Relaxed surfaces of Rb2Co3Ni6Sn5In6 (R-3m)

Miller indices refer to the conventional cell with roughly a = 5.2 Å, c = 56.0 Å. A slab's termination, or an adsorbate's site, needn't be the most stable one. Unless it was free, the lattice is the bulk crystal's, which may come from another functional.

A (20-25) slab (15 Co, 30 In, 30 Ni, 10 Rb and 25 Sn atoms, net moment 23.6 μB), relaxed in r2SCAN+rVV10 with the first 50 atoms held:
110
Lattice="5.2258 0 0 -2.6129 38.8435 0 0 0 29.008" pbc="T T F"
In 2.613 17.924 12.091
Sn 2.613 33.018 12.179
Co 0 0.879 12.39
Sn 2.613 0.879 12.39
Co -1.306 20.301 12.39
Co 1.306 20.301 12.39
Sn 0 7.583 12.6
In 0 22.677 12.688
Sn 2.613 13.741 12.919
Rb 2.613 29.134 12.948
Ni 1.305 15.969 13.248
Ni 3.921 15.969 13.248
Ni 2.613 35.39 13.246
In 0 35.482 13.229
In 0 3.397 13.429
In 0 18.221 13.57
Ni 1.305 5.65 13.751
Ni 3.921 5.65 13.751
In 2.613 24.98 13.77
Ni 0 25.072 13.753
Sn 2.613 7.878 14.08
Rb 0 31.328 14.051
In 2.613 37.785 14.311
Sn 0 14.036 14.399
Co 1.306 1.318 14.609
Co 3.919 1.318 14.609
Co 0 20.74 14.609
Sn 2.613 20.74 14.609
Sn 0 27.444 14.82
In 2.613 3.695 14.908
Sn 2.613 33.602 15.139
Rb 0 10.152 15.167
In 2.613 16.5 15.449
Ni 0 16.408 15.465
Ni -1.305 35.83 15.468
Ni 1.305 35.83 15.468
In 0 23.259 15.649
In 0 38.083 15.79
In 0 5.998 15.99
Ni 2.613 6.09 15.973
Ni -1.305 25.511 15.971
Ni 1.305 25.511 15.971
Rb 2.613 12.346 16.271
Sn 2.613 27.739 16.3
In 0 18.803 16.531
Sn 0 33.897 16.618
Sn 0 1.758 16.829
Co 2.613 1.758 16.829
Co -1.306 21.179 16.829
Co 1.306 21.179 16.829
Rb 0 26.582 7.498
Sn 2.613 6.246 7.863
Sn 0 0.068 7.951
Co 2.613 0.147 8.316
In 2.613 34.529 8.816
In 2.613 2.63 8.868
Ni 0 34.436 8.965
Rb 2.613 30.618 9.067
Sn 0 6.961 9.345
Ni 1.313 4.763 9.449
Ni 3.913 4.763 9.449
In 0 23.795 9.437
Ni 2.613 24.244 9.428
In 0 36.838 9.681
Sn 0 19.818 10.141
Sn 2.613 26.618 10.147
Co 1.273 0.442 10.241
Co 3.953 0.442 10.241
Co 2.613 19.888 10.434
In 0 2.791 10.456
Rb 2.613 9.142 10.552
Sn 0 32.592 10.603
Rb 0 12.513 10.679
In 0 15.955 10.965
In 2.613 22.369 11.086
Ni -1.286 34.938 11.054
Ni 1.286 34.938 11.054
Ni 2.613 15.554 11.163
In 2.613 37.166 11.335
Ni 0 5.215 11.534
Ni -1.326 24.648 11.548
Ni 1.326 24.648 11.548
In 2.613 5.135 11.597
Sn 0 26.845 11.773
Sn 2.613 8.548 17.244
In 2.613 23.483 17.307
Sn 0 14.64 17.563
Ni 1.317 16.861 17.581
Ni 3.909 16.861 17.581
In 2.613 36.356 17.627
Ni 0 36.265 17.666
In 2.613 4.275 17.922
In 2.613 19.089 17.91
Ni 2.613 25.884 18.03
Ni 1.313 6.489 18.095
Ni 3.913 6.489 18.095
In 0 25.56 18.254
Rb 0 29.027 18.502
Rb 2.613 32.471 18.751
In 0 38.706 18.784
Sn 0 8.5 18.875
Co 1.319 2.197 18.96
Co 3.907 2.197 18.96
Sn 2.613 15.289 19.069
In 0 4.558 19.228
Ni -1.321 36.762 19.768
Ni 1.321 36.762 19.768
Sn 0 34.605 19.977
In 0 0.139 20.101
Sn 2.613 35.434 21.474
